Relaxed structures from a DFT study of the reaction (O)2Zr(NEtMe)2* + H2O → (O)2Zr(NEtMe)(OH)* + HNEtMe (co-reactant's ligand exchange; following O-H* + Zr(NEtMe)4 → O-Zr(NEtMe)3* + HNEtMe and then O-H* + O-Zr(NEtMe)3* → (O)2Zr(NEtMe)2* + HNEtMe; the grafted Zr is bonded to four O of the surface) on hydroxylated monoclinic ZrO2(-111), with 4.5 bridging OH per nm²

They can include metastable forms and reference structures, such as a clean host or a free molecule. Learned potentials proposed many of the starting structures, and made any amorphous part.

A slab (C6H28N2O79Zr37), relaxed in r2SCAN+rVV10 with the first 45 atoms held:
152
Lattice="11.9703 0 0 -4.9808 11.1149 0 0 0 27.5" pbc="T T F"
H 0.136 2.003 6.001
H 6.455 5.707 6.001
H 0.808 9.414 6
H 7.439 2.71 6.131
H 1.79 6.416 6.131
H -3.862 10.115 6.135
O -0.314 2.757 6.399
O 6.005 6.461 6.4
O 0.357 10.167 6.4
O 7.946 3.331 6.665
O 2.297 7.037 6.664
O -3.355 10.739 6.665
O 10.665 0.424 7.316
O 5.014 4.129 7.315
O -0.636 7.834 7.316
O 4.15 0.677 7.63
O 8.146 0.699 7.563
Zr 9.684 2.355 7.648
O -1.501 4.382 7.631
O 2.496 4.404 7.561
Zr 4.033 6.059 7.648
O -3.154 8.109 7.562
O 4.819 8.087 7.63
Zr -1.617 9.764 7.648
Zr 3.741 2.632 8.046
Zr -1.91 6.337 8.046
Zr 4.411 10.042 8.046
Zr 6.226 0.108 8.101
Zr 0.575 3.813 8.1
Zr 6.894 7.518 8.101
O 1.75 2.014 8.175
O 8.07 5.719 8.178
O 2.42 9.424 8.178
Zr 0.501 0.4 8.405
Zr 6.821 4.106 8.405
Zr 1.17 7.811 8.405
O 5.89 2.14 8.743
O 0.24 5.845 8.743
O 6.559 9.55 8.743
O -0.659 2.231 9.026
O 5.661 5.936 9.027
O 0.01 9.641 9.027
O 8.57 3.07 9.241
O 2.919 6.775 9.241
O -2.731 10.48 9.24
O 3.796 3.021 9.985
O -1.859 6.711 9.987
O 4.47 10.391 9.995
O 6.684 0.188 10.316
O 1.023 3.885 10.32
O 7.355 7.611 10.324
O 0.252 0.303 10.547
O 6.559 4.02 10.544
O 0.917 7.73 10.541
Zr 6.228 9.429 10.838
Zr 5.557 2.04 10.851
Zr -0.111 5.75 10.889
O 4.247 0.477 11.019
O -1.403 4.164 11.066
O 4.913 7.875 11.066
Zr -0.279 2.328 11.167
Zr 6.051 6.047 11.157
Zr 0.403 9.738 11.157
Zr 8.618 3.538 11.254
Zr 2.961 7.241 11.278
Zr -2.662 10.984 11.253
O 9.728 1.712 11.373
O 4.096 5.434 11.433
O -1.57 9.167 11.413
Zr 8.429 0.15 11.583
Zr 2.762 3.867 11.573
Zr -2.804 7.537 11.605
O 1.782 1.874 11.895
O 8.109 5.571 11.876
O 2.475 9.261 11.881
O 7.289 1.98 12.098
O 1.643 5.701 12.083
O -3.988 9.391 12.134
O 4.522 2.9 12.449
O -1.071 6.684 12.456
O 5.274 10.338 12.456
O -0.274 2.666 13.203
O 6.098 6.523 13.182
O 0.438 10.192 13.152
O 8.956 3.598 13.382
O 3.214 7.322 13.526
O -2.348 11.096 13.454
O 8.099 0.043 13.668
O 2.42 3.755 13.679
O -3.171 7.428 13.735
Zr 7.816 5.437 14.004
Zr 2.18 9.21 14.039
Zr 1.491 1.781 14.058
O 6.543 3.884 14.238
Zr -3.548 9.455 14.188
Zr 7.751 2.063 14.318
Zr 4.542 3.33 14.389
Zr 2.006 5.719 14.375
Zr 5.285 10.659 14.406
O 0.336 0.13 14.547
O -0.003 5.124 14.5
Zr -1.169 6.888 14.624
O 0.916 7.629 14.713
O 9.832 1.476 14.816
O 5.798 1.559 14.778
Zr -1.389 3.502 14.778
Zr 5.04 7.266 14.773
O 6.528 8.858 14.805
Zr -0.57 11.098 14.766
O 4.113 5.292 14.874
O -1.606 9.117 14.988
O 3.29 1.796 15.143
O 9.527 5.35 15.135
O 4.019 9.161 15.097
O 1.159 10.082 15.604
O 6.732 6.234 15.726
O 0.407 2.705 15.761
O 8.576 3.061 16.035
H 0.943 3.382 16.203
H 8.134 3.826 16.419
O 1.966 5.493 16.44
H 7.236 6.73 16.377
O -0.856 7.107 16.649
H 1.118 5.774 16.812
H 3.296 6.381 16.839
O 4.015 7.088 16.832
Zr 0.143 8.752 16.768
H -2.933 9.909 16.866
H 3.559 7.898 17.099
N -0.982 10.681 17.08
H 2.11 0.54 17.222
C -2.403 10.683 17.43
H 5.744 0.625 17.513
H 4.271 1.584 17.624
H 2.632 10.261 17.557
C 4.708 0.601 17.86
N 1.519 8.638 18.33
C 2.557 9.657 18.462
H -2.573 10.45 18.487
H 3.543 9.204 18.656
H 0.275 6.152 18.768
H 2.361 10.326 19.312
C 4.682 0.397 19.372
H 2.489 7.156 19.469
C 1.563 7.753 19.489
C 0.365 6.831 19.615
H 0.026 10.499 19.628
H -0.566 7.402 19.674
H 3.689 0.557 19.793
H 5.359 1.106 19.853
H 1.629 8.374 20.398
H 0.45 6.233 20.523

A slab (C6H28N2O79Zr37), relaxed in r2SCAN+rVV10 with the first 45 atoms held:
152
Lattice="11.9703 0 0 -4.9808 11.1149 0 0 0 27.5" pbc="T T F"
H 0.136 2.003 6.001
H 6.455 5.707 6.001
H 0.808 9.414 6
H 7.439 2.71 6.131
H 1.79 6.416 6.131
H -3.862 10.115 6.135
O -0.314 2.757 6.399
O 6.005 6.461 6.4
O 0.357 10.167 6.4
O 7.946 3.331 6.665
O 2.297 7.037 6.664
O -3.355 10.739 6.665
O 10.665 0.424 7.316
O 5.014 4.129 7.315
O -0.636 7.834 7.316
O 4.15 0.677 7.63
O 8.146 0.699 7.563
Zr 9.684 2.355 7.648
O -1.501 4.382 7.631
O 2.496 4.404 7.561
Zr 4.033 6.059 7.648
O -3.154 8.109 7.562
O 4.819 8.087 7.63
Zr -1.617 9.764 7.648
Zr 3.741 2.632 8.046
Zr -1.91 6.337 8.046
Zr 4.411 10.042 8.046
Zr 6.226 0.108 8.101
Zr 0.575 3.813 8.1
Zr 6.894 7.518 8.101
O 1.75 2.014 8.175
O 8.07 5.719 8.178
O 2.42 9.424 8.178
Zr 0.501 0.4 8.405
Zr 6.821 4.106 8.405
Zr 1.17 7.811 8.405
O 5.89 2.14 8.743
O 0.24 5.845 8.743
O 6.559 9.55 8.743
O -0.659 2.231 9.026
O 5.661 5.936 9.027
O 0.01 9.641 9.027
O 8.57 3.07 9.241
O 2.919 6.775 9.241
O -2.731 10.48 9.24
O 3.802 3.024 9.983
O -1.851 6.737 9.978
O 4.467 10.399 9.997
O 6.687 0.192 10.32
O 1.024 3.882 10.314
O 7.355 7.614 10.322
O 0.251 0.307 10.546
O 6.561 4.02 10.545
O 0.913 7.736 10.543
Zr 5.563 2.039 10.85
Zr 6.224 9.434 10.839
Zr -0.111 5.751 10.883
O 4.242 0.478 11
O -1.407 4.159 11.029
O 4.915 7.877 11.053
Zr -0.282 2.333 11.161
Zr 6.053 6.05 11.16
Zr 0.403 9.744 11.166
Zr -2.663 10.986 11.248
Zr 8.62 3.543 11.252
Zr 2.962 7.249 11.277
O 9.729 1.714 11.385
O 4.106 5.435 11.438
O -1.559 9.167 11.453
Zr 8.426 0.152 11.594
Zr 2.766 3.871 11.564
Zr -2.812 7.536 11.598
O 1.779 1.876 11.889
O 8.115 5.576 11.868
O 2.466 9.269 11.888
O 7.293 1.985 12.11
O 1.655 5.697 12.053
O -3.991 9.401 12.124
O 4.529 2.895 12.446
O -1.126 6.605 12.446
O 5.26 10.33 12.465
O -0.262 2.723 13.196
O 6.136 6.544 13.183
O 0.456 10.286 13.161
O 8.971 3.621 13.382
O -2.345 11.109 13.449
O 3.296 7.332 13.498
O 8.093 0.046 13.688
O 2.427 3.776 13.669
O -3.147 7.465 13.736
Zr 1.485 1.802 14.039
Zr 7.849 5.453 14
Zr 2.165 9.186 14.036
O 6.56 3.898 14.238
O 0.866 7.594 14.193
Zr -3.566 9.478 14.184
Zr 7.76 2.076 14.323
Zr 2.018 5.762 14.327
Zr 4.558 3.35 14.377
Zr 5.255 10.668 14.415
O 0.313 0.154 14.496
O 0.045 5.134 14.601
Zr -1.11 6.95 14.597
Zr 4.386 0.01 14.746
O 9.824 1.495 14.813
O 5.814 1.558 14.832
Zr -1.381 3.538 14.779
Zr 5.055 7.291 14.765
O 6.525 8.878 14.821
O 4.131 5.295 14.883
O 3.289 1.826 15.11
O -2.402 5.398 15.127
O 3.996 9.149 15.097
O -1.674 9.189 15.092
O 6.78 6.238 15.744
O 1.057 9.934 15.663
O 0.39 2.669 15.767
O 8.602 3.106 16.031
H 0.897 3.327 16.257
H 7.316 6.828 16.283
H 8.16 3.876 16.406
O 2.076 6.129 16.367
O -0.637 7.201 16.592
H 1.212 6.408 16.718
H 3.413 6.734 16.864
O 4.386 7.056 16.946
H -3.095 10.267 16.853
Zr -0.049 8.994 17.008
H 2.04 0.897 17.133
N -1.111 10.923 17.138
H 4.871 6.269 17.225
C -2.542 11.028 17.412
H 4.245 1.839 17.528
H 5.66 0.799 17.554
C 4.612 0.856 17.863
H 2.422 10.376 17.851
H -2.777 10.86 18.469
N 1.194 8.855 18.647
H 3.289 9.126 18.738
C 2.364 9.718 18.721
H -0.291 6.539 18.941
C 4.528 0.781 19.384
H 2.347 10.344 19.625
H 2.023 7.224 19.681
H -0.15 10.906 19.735
H 3.523 0.99 19.751
H 5.199 1.521 19.827
C -0.126 7.137 19.838
C 1.172 7.921 19.757
H -0.978 7.815 19.957
H -0.117 6.467 20.699
H 1.321 8.477 20.697

A slab (C6H28N2O79Zr37), relaxed in r2SCAN+rVV10 with the first 45 atoms held:
152
Lattice="11.9703 0 0 -4.9808 11.1149 0 0 0 27.5" pbc="T T F"
H 0.136 2.003 6.001
H 6.455 5.707 6.001
H 0.808 9.414 6
H 7.439 2.71 6.131
H 1.79 6.416 6.131
H -3.862 10.115 6.135
O -0.314 2.757 6.399
O 6.005 6.461 6.4
O 0.357 10.167 6.4
O 7.946 3.331 6.665
O 2.297 7.037 6.664
O -3.355 10.739 6.665
O 10.665 0.424 7.316
O 5.014 4.129 7.315
O -0.636 7.834 7.316
O 4.15 0.677 7.63
O 8.146 0.699 7.563
Zr 9.684 2.355 7.648
O -1.501 4.382 7.631
O 2.496 4.404 7.561
Zr 4.033 6.059 7.648
O -3.154 8.109 7.562
O 4.819 8.087 7.63
Zr -1.617 9.764 7.648
Zr 3.741 2.632 8.046
Zr -1.91 6.337 8.046
Zr 4.411 10.042 8.046
Zr 6.226 0.108 8.101
Zr 0.575 3.813 8.1
Zr 6.894 7.518 8.101
O 1.75 2.014 8.175
O 8.07 5.719 8.178
O 2.42 9.424 8.178
Zr 0.501 0.4 8.405
Zr 6.821 4.106 8.405
Zr 1.17 7.811 8.405
O 5.89 2.14 8.743
O 0.24 5.845 8.743
O 6.559 9.55 8.743
O -0.659 2.231 9.026
O 5.661 5.936 9.027
O 0.01 9.641 9.027
O 8.57 3.07 9.241
O 2.919 6.775 9.241
O -2.731 10.48 9.24
O 3.803 3.012 9.982
O -1.852 6.725 9.984
O 4.464 10.394 9.993
O 6.682 0.192 10.318
O 1.024 3.884 10.317
O 7.356 7.612 10.328
O 0.247 0.302 10.543
O 6.561 4.022 10.547
O 0.915 7.733 10.542
Zr 5.566 2.037 10.849
Zr 6.226 9.434 10.838
Zr -0.118 5.752 10.881
O 4.243 0.475 11.019
O -1.405 4.162 11.038
O 4.918 7.877 11.062
Zr -0.285 2.329 11.16
Zr 6.054 6.051 11.186
Zr 0.4 9.741 11.166
Zr 8.616 3.55 11.256
Zr 2.972 7.257 11.27
Zr -2.665 10.974 11.251
O 9.725 1.721 11.38
O 4.095 5.435 11.432
O -1.561 9.159 11.439
Zr 8.424 0.159 11.585
Zr 2.771 3.859 11.55
Zr -2.815 7.532 11.606
O 1.778 1.858 11.884
O 8.119 5.577 11.878
O 2.461 9.272 11.884
O 7.289 1.991 12.107
O 1.658 5.702 12.065
O -3.993 9.397 12.133
O 4.534 2.902 12.444
O 5.253 10.346 12.443
O -1.103 6.621 12.456
O -0.27 2.704 13.192
O 6.122 6.491 13.205
O 0.44 10.248 13.173
O 8.951 3.625 13.391
O 3.292 7.35 13.502
O -2.35 11.08 13.465
O 2.404 3.75 13.635
O 8.079 0.054 13.669
O -3.141 7.458 13.732
Zr 1.475 1.785 14.035
Zr 7.826 5.458 14.026
Zr 2.166 9.19 14.034
Zr 2.013 5.737 14.242
O 0.896 7.571 14.249
Zr -3.586 9.454 14.204
Zr 7.753 2.074 14.325
O 6.554 3.875 14.29
Zr 4.546 3.344 14.377
Zr 5.25 10.676 14.392
O 0.312 0.149 14.511
O 0.055 5.12 14.58
Zr -1.109 6.935 14.606
Zr 4.376 0.005 14.749
O 5.802 1.531 14.82
O 9.819 1.501 14.797
Zr -1.385 3.53 14.776
Zr 5.011 7.299 14.845
O 6.484 8.892 14.76
O 4.045 5.272 14.87
O 3.281 1.825 15.102
O -2.392 5.389 15.135
O -1.675 9.15 15.135
O 3.974 9.211 15.112
O 6.78 6.306 15.698
O 1.05 9.924 15.683
O 0.388 2.668 15.763
O 8.622 3.088 16.046
H 0.899 3.332 16.242
H 8.196 3.858 16.435
O 1.945 5.894 16.46
H 6.729 6.063 16.624
O -0.537 7.149 16.594
H 1.115 6.348 16.744
H 2.79 6.365 16.776
O 4.223 7.106 16.788
H -3.129 10.305 16.831
Zr -0.079 8.997 16.996
H 2.03 0.931 17.127
N -1.137 10.929 17.132
H 4.064 7.983 17.155
C -2.567 11.054 17.398
H 4.268 1.839 17.515
H 5.654 0.757 17.575
H 2.581 10.225 17.815
C 4.601 0.848 17.862
H -2.809 10.878 18.452
N 1.161 8.919 18.656
C 2.371 9.713 18.757
H -0.546 6.785 19.041
H 3.241 9.084 19.001
C 4.486 0.788 19.381
H 2.298 10.472 19.552
H 3.48 1.025 19.727
H -0.222 10.909 19.746
H 5.166 1.515 19.831
H -1.221 8.238 19.806
C -0.429 7.482 19.873
C 0.94 8.142 19.861
H 1.724 7.375 19.974
H 1.035 8.8 20.741
H -0.588 6.932 20.802

A slab (C6H26N2O78Zr37), relaxed in r2SCAN+rVV10 with the first 45 atoms held:
149
Lattice="11.9703 0 0 -4.9808 11.1149 0 0 0 27.5" pbc="T T F"
H 0.136 2.003 6.001
H 6.455 5.707 6.001
H 0.808 9.414 6
H 7.439 2.71 6.131
H 1.79 6.416 6.131
H -3.862 10.115 6.135
O -0.314 2.757 6.399
O 6.005 6.461 6.4
O 0.357 10.167 6.4
O 7.946 3.331 6.665
O 2.297 7.037 6.664
O -3.355 10.739 6.665
O 10.665 0.424 7.316
O 5.014 4.129 7.315
O -0.636 7.834 7.316
O 4.15 0.677 7.63
O 8.146 0.699 7.563
Zr 9.684 2.355 7.648
O -1.501 4.382 7.631
O 2.496 4.404 7.561
Zr 4.033 6.059 7.648
O -3.154 8.109 7.562
O 4.819 8.087 7.63
Zr -1.617 9.764 7.648
Zr 3.741 2.632 8.046
Zr -1.91 6.337 8.046
Zr 4.411 10.042 8.046
Zr 6.226 0.108 8.101
Zr 0.575 3.813 8.1
Zr 6.894 7.518 8.101
O 1.75 2.014 8.175
O 8.07 5.719 8.178
O 2.42 9.424 8.178
Zr 0.501 0.4 8.405
Zr 6.821 4.106 8.405
Zr 1.17 7.811 8.405
O 5.89 2.14 8.743
O 0.24 5.845 8.743
O 6.559 9.55 8.743
O -0.659 2.231 9.026
O 5.661 5.936 9.027
O 0.01 9.641 9.027
O 8.57 3.07 9.241
O 2.919 6.775 9.241
O -2.731 10.48 9.24
O 3.798 3.025 9.989
O -1.863 6.713 9.983
O 4.471 10.396 9.999
O 6.686 0.189 10.322
O 1.022 3.88 10.317
O 7.354 7.611 10.315
O 6.561 4.015 10.54
O 0.916 7.734 10.54
O 0.255 0.307 10.551
Zr 6.225 9.428 10.84
Zr 5.554 2.042 10.859
Zr -0.11 5.75 10.89
O 4.248 0.482 11.023
O -1.404 4.163 11.07
Zr 6.054 6.04 11.12
O 4.911 7.875 11.052
Zr -0.275 2.329 11.168
Zr 0.405 9.74 11.162
Zr 8.622 3.531 11.254
Zr 2.954 7.241 11.283
Zr -2.662 10.99 11.255
O 9.728 1.707 11.378
O 4.107 5.437 11.44
O -1.572 9.175 11.413
Zr 8.429 0.142 11.595
Zr 2.763 3.876 11.582
Zr -2.802 7.542 11.601
O 1.788 1.887 11.902
O 8.106 5.566 11.873
O 2.475 9.262 11.888
O 7.289 1.973 12.111
O 1.64 5.695 12.067
O -3.987 9.394 12.128
O -1.078 6.701 12.443
O 4.531 2.914 12.467
O 5.27 10.321 12.474
O 6.119 6.565 13.136
O -0.272 2.661 13.202
O 0.441 10.19 13.157
O 8.949 3.596 13.384
O 3.203 7.309 13.504
O -2.348 11.109 13.454
O 8.103 0.025 13.693
O 2.448 3.782 13.698
O -3.179 7.427 13.735
Zr 7.831 5.433 13.999
Zr 1.489 1.792 14.067
Zr 2.178 9.201 14.056
Zr -3.542 9.468 14.182
Zr 7.751 2.059 14.323
O 6.535 3.911 14.251
Zr 4.539 3.352 14.411
O -0.043 5.126 14.434
Zr 1.979 5.725 14.432
Zr 5.281 10.64 14.428
O 0.333 0.139 14.549
Zr -1.183 6.889 14.621
Zr 5.064 7.244 14.66
O 0.904 7.624 14.714
O 9.835 1.467 14.811
O 5.795 1.579 14.779
Zr -1.387 3.5 14.777
O 6.541 8.862 14.8
Zr -0.567 11.104 14.771
O 4.126 5.363 14.97
O -1.615 9.124 14.976
O 3.297 1.809 15.142
O 9.512 5.346 15.142
O 4.031 9.086 15.119
O 1.16 10.081 15.611
O 6.709 6.27 15.726
O 0.415 2.741 15.752
O 8.58 3.053 16.033
H 0.947 3.448 16.165
H 7.256 6.868 16.245
H 8.143 3.817 16.426
O 1.803 5.373 16.409
O -0.885 7.096 16.637
H 0.952 5.655 16.777
Zr 0.13 8.741 16.771
H -2.938 9.933 16.861
N -0.98 10.693 17.066
H 2.117 0.562 17.227
C -2.399 10.701 17.426
H 5.75 0.634 17.486
H 4.28 1.595 17.617
C 4.718 0.611 17.845
H 2.478 10.259 17.911
N 1.399 8.514 18.359
H 2.777 6.134 18.502
H -2.561 10.463 18.482
H 3.468 8.953 18.552
C 2.488 9.438 18.631
H 0.425 6.834 19.096
C 4.709 0.4 19.355
C 1.291 7.452 19.355
C 2.525 6.562 19.474
H 2.409 9.864 19.642
H 0.052 10.501 19.603
H 3.722 0.565 19.788
H 5.396 1.103 19.83
H 3.385 7.112 19.859
H 2.324 5.743 20.168
H 1.074 7.902 20.339

A slab (C3H19NO79Zr37), relaxed in r2SCAN+rVV10 with the first 45 atoms held:
139
Lattice="11.9703 0 0 -4.9808 11.1149 0 0 0 27.5" pbc="T T F"
H 0.136 2.003 6.001
H 6.455 5.707 6.001
H 0.808 9.414 6
H 7.439 2.71 6.131
H 1.79 6.416 6.131
H -3.862 10.115 6.135
O -0.314 2.757 6.399
O 6.005 6.461 6.4
O 0.357 10.167 6.4
O 7.946 3.331 6.665
O 2.297 7.037 6.664
O -3.355 10.739 6.665
O 10.665 0.424 7.316
O 5.014 4.129 7.315
O -0.636 7.834 7.316
O 4.15 0.677 7.63
O 8.146 0.699 7.563
Zr 9.684 2.355 7.648
O -1.501 4.382 7.631
O 2.496 4.404 7.561
Zr 4.033 6.059 7.648
O -3.154 8.109 7.562
O 4.819 8.087 7.63
Zr -1.617 9.764 7.648
Zr 3.741 2.632 8.046
Zr -1.91 6.337 8.046
Zr 4.411 10.042 8.046
Zr 6.226 0.108 8.101
Zr 0.575 3.813 8.1
Zr 6.894 7.518 8.101
O 1.75 2.014 8.175
O 8.07 5.719 8.178
O 2.42 9.424 8.178
Zr 0.501 0.4 8.405
Zr 6.821 4.106 8.405
Zr 1.17 7.811 8.405
O 5.89 2.14 8.743
O 0.24 5.845 8.743
O 6.559 9.55 8.743
O -0.659 2.231 9.026
O 5.661 5.936 9.027
O 0.01 9.641 9.027
O 8.57 3.07 9.241
O 2.919 6.775 9.241
O -2.731 10.48 9.24
O 3.798 3.016 9.984
O -1.849 6.731 9.986
O 4.47 10.411 9.994
O 6.684 0.197 10.313
O 1.026 3.893 10.325
O 7.364 7.611 10.326
O 0.251 0.309 10.546
O 6.562 4.02 10.546
O 0.908 7.731 10.544
Zr 5.565 2.036 10.842
Zr 6.226 9.434 10.837
Zr -0.112 5.751 10.889
O 4.241 0.473 11.002
O -1.411 4.16 11.017
O 4.917 7.88 11.014
Zr -0.284 2.338 11.163
Zr 6.043 6.054 11.166
Zr 0.401 9.744 11.162
Zr 8.618 3.547 11.261
Zr 2.964 7.267 11.261
Zr -2.664 10.983 11.252
O 9.734 1.719 11.401
O 4.097 5.434 11.42
O -1.558 9.157 11.461
Zr 8.424 0.153 11.592
Zr 2.768 3.872 11.572
Zr -2.815 7.528 11.607
O 1.772 1.873 11.893
O 8.094 5.578 11.893
O 2.455 9.289 11.871
O 7.294 1.984 12.112
O 1.659 5.706 12.089
O -3.992 9.401 12.127
O 4.53 2.881 12.439
O -1.131 6.572 12.467
O 5.253 10.322 12.457
O -0.249 2.779 13.199
O 6.094 6.554 13.191
O 0.467 10.292 13.16
O 8.971 3.63 13.389
O 3.329 7.374 13.391
O -2.339 11.11 13.452
O 8.096 0.042 13.691
O 2.426 3.781 13.67
O -3.163 7.459 13.739
Zr 1.495 1.812 14.046
Zr 7.826 5.472 14.02
Zr 2.177 9.186 14.04
O 0.871 7.585 14.125
Zr -3.59 9.468 14.19
Zr 7.776 2.078 14.326
O 6.575 3.887 14.261
Zr 2.045 5.816 14.297
Zr 4.573 3.319 14.365
Zr 5.266 10.666 14.405
O 0.313 0.16 14.466
Zr -1.095 6.974 14.612
Zr -0.597 11.111 14.718
O 5.825 1.528 14.834
O 9.834 1.507 14.794
Zr -1.37 3.544 14.785
O 0.146 5.167 14.766
O 4.161 5.251 14.796
Zr 4.948 7.245 14.775
O 6.513 8.88 14.839
O 3.295 1.83 15.118
O -2.38 5.407 15.107
O -1.673 9.154 15.053
O 4.007 9.17 15.114
O 1.023 9.855 15.671
O 0.369 2.624 15.772
O 6.687 6.264 15.761
O 8.633 3.109 16.038
O 2.92 6.866 16.006
H 0.867 3.256 16.3
H 7.209 6.892 16.272
H 8.185 3.869 16.428
H 2.499 7.579 16.502
O -0.653 7.262 16.609
O -1.229 10.882 16.891
Zr -0.169 9.049 17.042
H 3.803 0.59 17.384
H 2.233 11.01 17.572
C 6.905 0.034 18.61
H 5.927 0.523 18.611
N 0.965 8.863 18.756
H 0.33 6.873 19.021
H 7.611 0.716 19.085
H 2.89 9.392 19.386
C 1.877 9.825 19.353
H 1.995 7.185 19.536
C 0.981 7.608 19.497
H 1.592 9.999 20.403
H 0.647 7.751 20.533

A slab (C3H19NO79Zr37), relaxed in r2SCAN+rVV10 with the first 45 atoms held:
139
Lattice="11.9703 0 0 -4.9808 11.1149 0 0 0 27.5" pbc="T T F"
H 0.136 2.003 6.001
H 6.455 5.707 6.001
H 0.808 9.414 6
H 7.439 2.71 6.131
H 1.79 6.416 6.131
H -3.862 10.115 6.135
O -0.314 2.757 6.399
O 6.005 6.461 6.4
O 0.357 10.167 6.4
O 7.946 3.331 6.665
O 2.297 7.037 6.664
O -3.355 10.739 6.665
O 10.665 0.424 7.316
O 5.014 4.129 7.315
O -0.636 7.834 7.316
O 4.15 0.677 7.63
O 8.146 0.699 7.563
Zr 9.684 2.355 7.648
O -1.501 4.382 7.631
O 2.496 4.404 7.561
Zr 4.033 6.059 7.648
O -3.154 8.109 7.562
O 4.819 8.087 7.63
Zr -1.617 9.764 7.648
Zr 3.741 2.632 8.046
Zr -1.91 6.337 8.046
Zr 4.411 10.042 8.046
Zr 6.226 0.108 8.101
Zr 0.575 3.813 8.1
Zr 6.894 7.518 8.101
O 1.75 2.014 8.175
O 8.07 5.719 8.178
O 2.42 9.424 8.178
Zr 0.501 0.4 8.405
Zr 6.821 4.106 8.405
Zr 1.17 7.811 8.405
O 5.89 2.14 8.743
O 0.24 5.845 8.743
O 6.559 9.55 8.743
O -0.659 2.231 9.026
O 5.661 5.936 9.027
O 0.01 9.641 9.027
O 8.57 3.07 9.241
O 2.919 6.775 9.241
O -2.731 10.48 9.24
O 3.798 3.017 9.984
O -1.85 6.732 9.986
O 4.47 10.411 9.994
O 6.684 0.197 10.313
O 1.026 3.893 10.325
O 7.364 7.611 10.326
O 0.251 0.309 10.546
O 6.562 4.02 10.546
O 0.908 7.731 10.544
Zr 5.565 2.037 10.842
Zr 6.227 9.435 10.837
Zr -0.112 5.751 10.889
O 4.241 0.473 11.002
O -1.412 4.16 11.017
O 4.916 7.881 11.014
Zr -0.284 2.337 11.163
Zr 6.042 6.054 11.165
Zr 0.401 9.744 11.162
Zr 8.618 3.547 11.26
Zr 2.963 7.268 11.261
Zr -2.664 10.983 11.253
O 9.734 1.719 11.401
O 4.097 5.435 11.421
O -1.557 9.157 11.462
Zr 8.423 0.152 11.592
Zr 2.767 3.873 11.572
Zr -2.815 7.528 11.607
O 1.773 1.873 11.894
O 8.093 5.578 11.893
O 2.454 9.29 11.872
O 7.294 1.984 12.111
O 1.658 5.706 12.088
O -3.992 9.401 12.128
O 4.529 2.881 12.439
O -1.132 6.57 12.466
O 5.254 10.323 12.457
O -0.249 2.777 13.199
O 6.094 6.556 13.19
O 0.466 10.295 13.16
O 8.97 3.628 13.388
O 3.327 7.373 13.392
O -2.337 11.11 13.453
O 8.096 0.043 13.691
O 2.427 3.782 13.67
O -3.162 7.459 13.74
Zr 1.497 1.812 14.046
Zr 7.825 5.471 14.019
Zr 2.174 9.188 14.044
O 0.868 7.587 14.128
Zr -3.588 9.469 14.191
Zr 7.777 2.078 14.326
O 6.574 3.889 14.259
Zr 2.045 5.818 14.298
Zr 4.572 3.321 14.364
Zr 5.268 10.667 14.404
O 0.314 0.161 14.465
Zr -1.096 6.969 14.611
Zr 4.388 0 14.721
O 5.825 1.532 14.834
O 9.835 1.507 14.794
Zr -1.369 3.542 14.785
O 0.144 5.165 14.76
O 4.161 5.253 14.798
Zr 4.948 7.245 14.773
O 6.515 8.881 14.84
O 3.296 1.832 15.118
O -2.382 5.403 15.106
O -1.673 9.155 15.06
O 4.009 9.168 15.108
O 1.024 9.863 15.673
O 0.37 2.624 15.772
O 6.688 6.264 15.761
O 8.631 3.108 16.038
O 2.912 6.867 16.008
H 0.867 3.256 16.3
H 7.209 6.894 16.27
H 8.185 3.869 16.427
H 2.484 7.569 16.513
O -0.656 7.245 16.609
O -1.219 10.889 16.899
Zr -0.183 9.038 17.028
H 3.816 0.595 17.395
H 3.394 9.768 17.555
H 1.374 10.958 18.398
C 3.28 10.011 18.614
N 1.026 8.919 18.676
H 3.792 10.957 18.807
C 1.801 10.122 18.97
H 3.777 9.238 19.202
H 0.698 6.945 19.273
H 2.371 7.473 19.462
C 1.326 7.796 19.543
H 1.686 10.388 20.032
H 1.137 8.044 20.597
